Relaxed surfaces of C9Zr4Nb4Yb2 (R-3m)

Miller indices refer to the conventional cell with roughly a = 3.3 Å, c = 82.3 Å. A slab's termination, or an adsorbate's site, needn't be the most stable one. Unless it was free, the lattice is the bulk crystal's, which may come from another functional.

A (0001) slab (9 C, 4 Nb, 2 Yb and 4 Zr atoms), relaxed in r2SCAN:
19
Lattice="3.263 0 0 -1.6315 2.8259 0 0 0 39.2284" pbc="T T F"
Yb 0 0 7.63
C 1.632 0.942 9.038
Nb 0 1.884 10.305
C 0 0 11.571
Zr 1.632 0.942 12.933
C 0 1.884 14.337
Nb 0 0 15.594
C 1.632 0.942 16.852
Zr 0 1.884 18.251
C 0 0 19.614
Zr 1.632 0.942 20.977
C 0 1.884 22.377
Nb 0 0 23.634
C 1.632 0.942 24.891
Zr 0 1.884 26.296
C 0 0 27.658
Nb 1.632 0.942 28.923
C 0 1.884 30.191
Yb 0 0 31.599
